Relaxed structures: amorphous In40Mg30Sn30 oxide

A learned potential made each cell by melting and quenching, and DFT then relaxed it at 0 K.

A cell of the glass, with its volume free (In16Mg12O60Sn12), relaxed in r2SCAN+rVV10:
100
Lattice="10.7907 0 0 0 10.7907 0 0 0 10.7907" pbc="T T T"
O 2.858 3.891 0.306
O 10.495 4.361 0.469
Sn 5.696 10.219 0.54
Mg 0.122 2.436 0.554
Mg 2.596 10.63 0.589
O 10.012 8.519 0.652
O 1.807 6.489 1.004
Mg 3.803 2.263 1.054
In 8.969 10.372 1.111
O 4.605 6.449 1.184
O 6.927 8.768 1.26
O 4.13 9.359 1.428
Mg 8.839 4.888 1.503
O 7.546 6.293 1.546
O 1.714 8.945 1.52
O 5.431 3.299 1.583
In 1.325 4.653 1.827
Sn 3.215 7.656 1.921
O 2.915 0.951 2.243
O 5.802 0.386 2.367
O 0.606 2.631 2.425
Mg 4.794 4.945 2.419
O 8.625 1.316 2.662
In 10.764 8.47 2.65
O 10.765 10.609 2.755
O 7.939 3.86 2.942
In 6.634 2.124 2.974
Sn 7.271 7.635 3.035
O 10.368 5.021 3.071
O 8.721 9.097 3.107
O 2.961 4.861 3.21
In 4.1 10.398 3.423
Mg 1.404 1.13 3.502
Sn 9.76 3.12 3.536
O 5.801 5.889 3.802
O 3.406 8.163 3.84
Sn 9.326 0.003 4.208
O 0.632 7.319 4.172
O 6.021 8.639 4.293
O 8.215 6.545 4.515
O 10.388 1.707 4.846
Sn 7.247 4.738 4.785
O 2.222 10.555 4.828
O 6.419 2.896 4.94
Mg 10.169 5.945 4.925
O 2.432 2.32 4.955
Sn 2.647 4.249 5.061
O 7.627 0.311 5.17
In 4.652 6.998 5.205
O 4.753 0.23 5.338
O 9.186 4.067 5.333
In 1.714 8.63 5.351
O 10.365 9.642 5.449
O 1.006 4.902 5.942
O 4.255 4.937 5.89
Sn 6.287 9.802 5.979
Sn 2.942 0.923 6.365
Mg 7.142 1.767 6.435
O 3.036 7.376 6.506
In 10.37 2.885 6.711
O 6.733 5.045 6.745
O 9.681 6.704 6.828
O 5.546 8.018 6.877
O 7.885 8.864 7.031
Sn 9.907 8.692 7.111
In 7.534 6.812 7.309
O 1.027 1.335 7.415
O 1.047 8.478 7.392
O 6.371 0.285 7.617
O 8.671 2.093 7.598
O 3.637 2.441 7.643
In 1.465 6.297 7.594
In 4.953 4.324 7.815
O 3.536 10.511 7.84
In 3.957 8.546 8.262
O 0.115 3.889 8.458
O 2.929 5.024 8.468
O 9.581 9.989 8.62
Mg 4.825 1.101 8.672
Mg 7.476 9.869 8.775
O 5.98 2.751 9.008
Sn 0.34 0.409 9.078
In 2.097 3.231 9.069
O 0.268 6.652 9.29
O 8.072 6.684 9.302
In 8.01 2.083 9.525
In 9.595 5.187 9.513
O 5.373 5.488 9.631
O 5.769 8.902 9.612
O 2.918 7.565 9.718
O 1.482 9.853 9.895
O 1.55 1.624 10.255
Mg 3.465 5.732 10.328
O 7.398 0.215 10.487
O 9.774 1.139 10.491
O 8.068 3.923 10.549
Sn 1.017 8.017 10.499
O 4.351 0.75 10.569
Mg 6.115 3.95 10.602
In 6.473 7.084 10.663

A cell of the glass, with its volume free (In16Mg12O60Sn12), relaxed in r2SCAN+rVV10:
100
Lattice="10.8855 0 0 0 10.8855 0 0 0 10.8855" pbc="T T T"
O 8.109 8.859 0.081
O 4.69 10.31 0.186
Sn 1.606 3.105 0.34
Sn 4.275 1.346 0.432
Sn 6.868 2.944 0.418
In 8.189 6.866 0.655
O 0.722 4.862 0.822
O 2.595 7.896 0.785
In 8.977 10.468 0.858
O 8.719 2.182 1.064
O 3.434 3.112 1.168
O 7.133 4.831 1.208
Mg 1.331 0.36 1.322
In 4.622 8.411 1.446
In 0.641 7.885 1.499
O 5.753 1.926 1.75
O 0.547 2.13 1.799
O 0.042 9.893 1.846
O 4.369 6.212 2.088
O 3.117 0.6 2.163
O 6.738 7.526 2.177
O 9.535 7.018 2.294
Mg 0.845 5.043 2.708
Sn 6.164 5.631 2.782
O 8.397 10.53 2.824
In 9.52 2.611 2.907
In 4.014 2.679 3.24
O 1.403 6.837 3.317
Mg 8.103 8.538 3.342
O 4.347 9.031 3.451
O 2.321 4.087 3.558
Mg 10.516 10.459 3.721
O 10.405 4.226 3.788
Mg 9.292 5.834 3.927
In 3.289 5.865 3.859
O 7.706 2.6 3.951
O 5.176 4.276 3.989
Sn 3.282 10.663 3.97
In 7.083 0.601 4.118
O 7.429 5.652 4.303
O 5.109 1.033 4.373
O 10.479 1.429 4.408
Mg 1.158 2.739 4.44
O 1.434 9.88 4.467
O 9.697 8.949 4.577
O 2.727 1.622 4.727
O 6.958 9.141 4.922
In 0.577 7.851 5.002
In 6.917 3.88 5.472
O 10.102 6.447 5.51
O 4.094 6.761 5.478
In 5.082 8.622 5.526
O 8.252 0.509 5.926
O 3.752 10.232 5.947
Sn 9.839 1.77 6.338
Mg 10.722 4.884 6.318
In 8.621 9.326 6.307
O 0.602 3.047 6.376
In 4.324 1.402 6.473
O 8.893 3.754 6.464
Mg 1.86 10.14 6.49
O 1.833 5.316 6.706
O 1.766 8.138 6.706
O 3.996 3.483 6.766
O 6.306 2.319 7.021
O 0.225 0.272 7.151
Sn 3.187 6.675 7.325
O 6.617 5.117 7.373
Sn 2.204 3.543 7.585
O 4.747 8.079 7.613
O 9.791 8.451 7.771
O 2.544 1.594 7.86
O 7.362 9.63 8.002
Sn 7.026 0.727 8.135
O 8.922 1.567 8.109
O 5.06 0.321 8.238
Mg 5.25 3.826 8.236
Sn 8.379 4.9 8.219
O 10.295 5.223 8.242
O 4.327 5.581 8.696
Mg 5.881 6.774 8.733
In 0.692 8.386 8.66
O 2.154 9.885 8.749
Sn 1.12 0.732 8.952
O 2.121 6.94 9.087
Mg 8.464 8.468 9.145
In 4.346 9.487 9.18
O 7.786 6.554 9.398
O 2.212 4.188 9.541
O 0.283 2.62 9.564
O 8.199 3.686 9.815
In 0.586 5.645 9.813
Sn 9.345 1.976 9.989
O 5.325 2.73 10.007
O 7.514 0.97 10.17
O 10.434 0.2 10.262
O 5.037 7.735 10.322
Mg 3.504 6.478 10.448
O 10.606 7.482 10.452
O 2.271 1.168 10.62

A cell of the glass, with its volume free (In16Mg12O60Sn12), relaxed in r2SCAN+rVV10:
100
Lattice="10.8038 0 0 0 10.8038 0 0 0 10.8038" pbc="T T T"
O 0.986 5.291 0.021
In 7.152 3.753 0.078
O 5.37 8.307 0.149
O 10.525 2.328 0.322
O 10.034 8.102 0.365
Mg 5.442 6.299 0.638
O 8.959 4.863 0.702
O 8.05 10.277 0.716
O 1.043 10.749 0.745
O 3.88 10.351 0.974
Mg 4.259 1.65 1.146
O 8.064 2.106 1.19
In 2.286 4.238 1.344
O 7.523 7.19 1.332
In 0.752 6.971 1.364
O 4.054 3.512 1.951
O 6.507 4.604 2.006
In 8.865 8.684 2.035
Sn 5.089 8.919 2.036
In 9.92 2.586 2.334
Sn 2.15 10.366 2.367
Sn 8.218 5.643 2.51
In 7.468 0.593 2.573
O 4.708 7.02 2.562
O 5.604 1.364 2.74
O 9.942 6.707 2.745
O 1.892 5.836 2.751
O 1.373 8.536 2.77
O 3.1 1.245 2.853
O 1.047 3.174 2.855
O 6.715 9.434 3.104
Sn 5.43 3.381 3.285
O 9.27 4.218 3.549
Mg 2.911 7.394 3.471
O 3.778 9.442 3.49
O 9.086 1.206 3.599
O 1.002 0.274 3.91
O 9.269 9.218 3.966
In 0.288 5.361 4.129
Mg 4.51 0.393 4.242
O 7.353 6.369 4.198
Sn 2.038 2.121 4.362
Mg 5.382 6.468 4.474
O 6.765 2.967 4.729
O 4.704 4.683 4.738
In 0.467 9.111 4.793
O 4.057 2.173 5.048
In 7.66 8.348 5.027
O 1.612 4.024 5.303
Mg 8.335 4.078 5.304
O 3.529 6.94 5.261
Mg 9.241 0.655 5.429
O 0.517 7.084 5.369
O 2.246 9.418 6.019
O 4.878 10.281 6.015
O 10.028 4.863 6.123
O 1.371 1.661 6.249
Sn 5.336 3.4 6.197
Mg 2.898 5.287 6.177
O 5.909 7.614 6.234
O 7.693 10.244 6.177
O 9.251 2.42 6.403
Sn 3.941 8.499 6.434
O 10.4 10.244 6.417
O 8.714 7.455 6.657
Sn 0.3 3.257 6.812
O 7.03 4.539 6.88
Mg 1.377 10.71 7.122
Sn 10.526 6.562 7.198
Sn 6.209 0.081 7.383
O 6.122 2.042 7.454
O 4.027 4.192 7.514
O 1.521 5.641 7.629
Mg 7.879 2.916 7.713
In 7.035 6.467 7.746
In 9.074 9.385 7.788
O 3.626 7.825 8.307
O 0.029 8.243 8.323
O 0.647 2.988 8.74
O 7.791 0.091 8.819
O 9.555 5.622 8.759
O 5.299 10.17 8.939
O 7.726 8.121 9.01
O 2.114 10.673 8.996
O 10.334 0.238 9.36
In 2.388 6.331 9.363
O 8.527 2.908 9.462
In 4.217 3.574 9.477
O 6.636 5.599 9.814
In 3.686 9.324 9.86
Sn 1.189 1.427 10.036
Mg 10.253 4.129 10.008
In 0.564 9.28 10.037
Mg 6.782 9.46 10.057
Sn 8.799 1.108 10.341
In 8.589 6.669 10.302
O 5.557 2.46 10.506
O 3.797 5.333 10.557
O 2.757 2.483 10.673
O 2.123 7.986 10.688

A cell of the glass, with its volume free (In16Mg12O60Sn12), relaxed in r2SCAN+rVV10:
100
Lattice="10.7712 0 0 0 10.7712 0 0 0 10.7712" pbc="T T T"
O 4.855 10.759 0.032
Mg 6.971 8.948 0.324
Sn 4.281 6.785 0.53
In 3.419 3.449 0.733
O 7.502 4.251 0.736
Sn 1.172 5.874 0.747
O 10.265 2.373 0.784
Mg 10.45 8.88 0.812
Sn 8.795 0.958 1.102
In 3.134 10.277 1.118
O 2.226 1.485 1.179
Mg 9.395 4.169 1.261
Mg 5.949 0.93 1.447
O 5.572 8.054 1.386
O 4.707 5.143 1.669
O 1.703 4.11 1.828
O 1.394 9.556 1.796
O 2.62 6.854 1.868
O 7.642 10.101 1.891
O 4.893 2.55 2.049
O 10.359 5.763 2.008
Sn 0.796 2.2 2.432
Sn 6.343 3.994 2.423
O 7.513 2.153 2.461
O 9.971 8.317 2.63
O 4.565 10.643 2.735
O 9.974 0.605 2.801
O 7.613 5.293 3.247
Mg 9.003 6.668 3.217
O 10.126 3.313 3.298
In 5.653 8.982 3.38
Mg 3.926 1.6 3.453
In 3.505 5.837 3.554
Sn 8.849 9.619 3.614
Mg 0.324 4.919 3.659
In 1.196 8.819 3.666
O 2.06 2.044 3.951
O 7.532 8.054 3.985
In 8.768 1.944 4.165
O 5.218 4.487 4.226
O 4.783 7.301 4.257
Mg 6.443 6.287 4.505
O 7.821 0.087 4.715
O 2.012 4.868 4.665
O 2.172 7.451 4.791
O 10.071 6.095 4.899
O 10.44 9.526 4.99
O 2.256 10.273 5.099
O 4.431 1.943 5.334
O 5.255 9.667 5.55
O 7.676 2.778 5.661
In 2.529 3.179 5.712
O 10.145 1.573 5.907
Mg 3.769 8.033 5.962
In 5.924 3.72 6.105
Sn 0.639 0.078 6.194
Sn 3.871 0.204 6.188
In 1 6.344 6.188
O 6.89 5.678 6.314
Mg 7.102 9.959 6.26
In 8.866 5.967 6.673
O 2.227 1.421 6.976
O 4.141 3.902 7.212
O 4.809 6.967 7.188
O 7.878 8.353 7.172
Sn 8.745 2.253 7.305
O 9.603 4.099 7.321
O 1.628 4.484 7.319
O 3.313 9.454 7.443
O 2.295 7.13 7.573
O 7.881 0.4 7.761
O 10.38 6.853 7.772
O 0.172 9.913 7.922
O 4.842 0.733 8.031
Sn 6.493 7.19 8.125
O 6.98 2.987 8.168
In 3.542 5.668 8.294
In 3.545 2.336 8.537
O 10.215 2.036 8.739
Sn 0.313 3.868 8.67
In 8.967 9.586 8.676
O 7.876 5.925 8.86
In 1.552 8.531 8.865
Mg 6.466 1.28 9.007
O 6.154 8.919 9.201
Sn 4.319 9.762 9.16
O 1.877 2.873 9.645
O 5.321 6.056 9.637
Mg 9.59 6.673 9.592
In 6.62 4.353 9.702
O 2.299 10.457 9.757
O 4.839 3.06 9.987
In 0.784 1.084 10.123
O 3.429 8.206 10.132
O 10.491 4.935 10.252
O 2.821 5.415 10.336
O 8.692 8.314 10.311
O 0.543 7.519 10.453
O 9.988 10.566 10.632
O 7.278 1.099 10.678

A cell of the glass, with its volume free (In16Mg12O60Sn12), relaxed in r2SCAN+rVV10:
100
Lattice="10.7749 0 0 0 10.7749 0 0 0 10.7749" pbc="T T T"
Sn 0.994 5.167 0.005
O 10.446 9.445 0.23
In 4.146 6.487 0.327
In 0.802 1.955 0.511
O 6.821 2.277 0.516
O 4.597 0.063 0.633
In 8.547 6.094 0.711
Sn 2.9 9.801 0.675
O 7.091 10.427 0.696
Mg 9.032 10.586 0.825
O 10.579 6.59 0.87
Sn 8.718 2.93 1.093
O 10.758 3.803 1.197
In 5.948 8.77 1.269
O 2.425 5.416 1.393
O 3.87 8.199 1.564
O 7.396 7.383 1.797
Sn 5.91 1.073 1.875
O 8.091 4.546 2.093
In 0.064 8.334 2.122
O 2.161 2.158 2.167
O 1.672 9.88 2.229
O 9.858 1.668 2.264
In 3.458 3.866 2.367
O 4.738 5.641 2.362
O 9.201 9.664 2.717
O 5.267 2.913 2.779
Mg 3.342 6.897 2.986
O 7.398 1.229 3.263
Mg 0.526 2.867 3.3
In 6.406 4.758 3.28
O 4.625 0.463 3.413
O 1.444 7.276 3.449
O 6.252 9.158 3.383
In 2.512 0.542 3.541
O 9.59 7.183 3.629
Sn 9.259 0.528 3.818
Sn 7.779 7.965 3.772
O 2.09 4.074 4.081
In 0.184 5.68 4.179
O 0.539 1.097 4.311
O 10.108 3.888 4.412
Mg 5.921 1.919 4.555
O 6.75 6.423 4.575
O 3.778 7.867 4.57
O 7.088 3.533 4.996
In 4.972 9.692 4.984
Sn 1.895 8.304 5.272
O 2.794 10.209 5.289
O 4.497 5.029 5.381
O 0.193 9.335 5.486
O 8.217 9.034 5.581
O 9.016 1.104 5.711
Mg 8.905 3.147 5.704
O 4.357 2.171 5.756
Sn 3.084 3.63 5.769
O 6.242 0.396 5.904
O 0.622 6.605 5.986
Mg 4.343 6.899 6.151
In 0.699 0.466 6.332
In 6.513 5.092 6.266
In 9.725 7.851 6.461
O 1.753 2.277 6.912
O 8.368 6.266 6.894
O 5.309 8.56 6.854
Sn 7.878 10.58 6.932
O 2.717 7.713 7.058
Mg 5.457 1.586 7.33
O 2.423 4.776 7.313
O 9.687 3.344 7.554
O 5.176 6.077 7.764
Mg 1.358 6.599 7.943
O 1.888 10.446 7.902
O 9.988 0.142 7.986
Mg 0.812 3.686 7.968
O 7.073 4.081 7.984
In 3.713 9.13 8.221
O 7.24 1.289 8.312
O 10.758 8.025 8.252
In 6.59 7.605 8.431
O 4.483 2.872 8.545
Sn 8.819 5.043 8.464
O 7.5 9.449 8.53
O 4.584 0.217 8.57
In 2.84 1.484 8.717
Mg 9.082 1.826 8.699
Sn 3.933 4.781 8.693
O 0.058 5.313 8.945
Sn 0.49 9.657 9.207
O 2.591 6.026 9.608
O 8.017 6.583 9.556
Mg 6.325 10.748 9.615
O 1.681 3.224 9.759
Mg 6.429 3.49 9.757
O 2.341 8.715 9.889
O 5.249 8.104 10.035
O 8.448 4.094 10.242
O 1.852 0.47 10.371
O 5.044 4.782 10.362
O 9.581 1.51 10.554

A cell of the glass, with its volume free (In16Mg12O60Sn12), relaxed in r2SCAN+rVV10:
100
Lattice="10.7425 0 0 0 10.7425 0 0 0 10.7425" pbc="T T T"
In 3.983 6.391 0.029
O 4.014 4.118 0.166
Mg 1.193 1.512 0.497
O 10.727 6.112 0.507
In 3.696 9.608 0.51
O 8.176 10.445 0.491
O 6.141 2.321 0.568
O 7.574 4.864 0.672
Mg 0.412 4.302 0.866
Sn 6.735 8.862 0.907
O 2.825 0.688 1.2
O 10.486 9.133 1.204
In 4.174 2.287 1.304
Sn 1.055 7.468 1.523
In 8.019 2.973 1.575
O 5.424 10.243 1.619
O 5.399 7.381 1.656
O 1.763 3.311 1.92
O 2.704 6.09 1.893
O 0.093 1.063 2.043
Sn 9.23 10.578 2.23
O 9.85 3.862 2.335
In 6.57 5.744 2.262
O 2.672 8.667 2.259
O 7.69 9.17 2.753
O 8.059 1.328 2.895
In 2.023 10.393 3.159
Sn 0.424 2.605 3.345
O 4.054 2.917 3.27
Sn 2.924 4.612 3.28
O 0.148 7.193 3.297
Mg 3.97 7.325 3.301
O 8.079 6.552 3.366
O 7.145 3.917 3.466
O 4.908 5.433 3.546
In 5.807 10.012 3.693
O 9.944 10.069 4.001
O 3.914 0.018 4.061
In 9.135 8.133 4.073
In 9.031 4.916 4.193
O 1.434 1.205 4.463
O 1.493 3.904 4.471
O 2.779 6.264 4.716
O 5.058 8.292 4.663
O 9.802 2.949 4.847
Mg 3.401 1.704 4.867
O 1.674 9.151 4.909
In 8.146 1.637 4.962
Sn 5.771 4.249 5.031
Mg 1.071 7.183 5.012
O 6.85 10.722 5.345
Mg 3.527 9.403 5.63
O 10.257 5.726 5.682
O 4.403 3.036 5.82
O 7.393 5.474 5.795
In 0.297 10.553 5.807
Mg 6.092 7.194 5.953
O 7.002 2.917 6.136
O 9.091 8.446 6.181
In 0.45 3.845 6.352
O 9.221 0.641 6.457
O 5.029 5.624 6.475
O 3.72 0.414 6.707
Sn 3.132 6.078 6.816
O 1.249 7.007 7.016
Sn 7.845 9.935 6.958
O 2.276 4.276 7.186
O 0.902 1.797 7.278
Mg 9.914 6.958 7.325
O 3.636 8.127 7.276
In 5.191 2.012 7.412
O 6.539 8.45 7.412
Sn 7.765 4.387 7.506
O 1.212 9.843 7.543
O 9.564 3.59 7.701
O 6.209 0.363 8.184
Sn 2.324 0.664 8.17
Mg 4.936 9.468 8.249
O 8.382 6.057 8.483
Sn 1.902 8.188 8.566
O 6.535 3.265 8.652
O 8.652 10.43 8.748
In 10.16 1.94 8.837
O 3.571 2.076 8.951
O 2.878 6.079 8.954
Mg 6.806 7.348 9.044
O 10.606 7.978 9.029
In 2.619 3.947 9.228
O 3.203 9.944 9.235
O 5.687 5.992 9.739
In 7.194 1.139 9.849
O 0.414 0.328 9.86
O 0.881 3.13 10.074
O 5.487 8.827 10.054
Sn 9.78 9.454 10.055
Mg 5.978 4.167 10.278
O 8.816 2.307 10.415
Mg 8.934 6.114 10.467
O 8.136 7.917 10.517
O 2.326 7.953 10.616
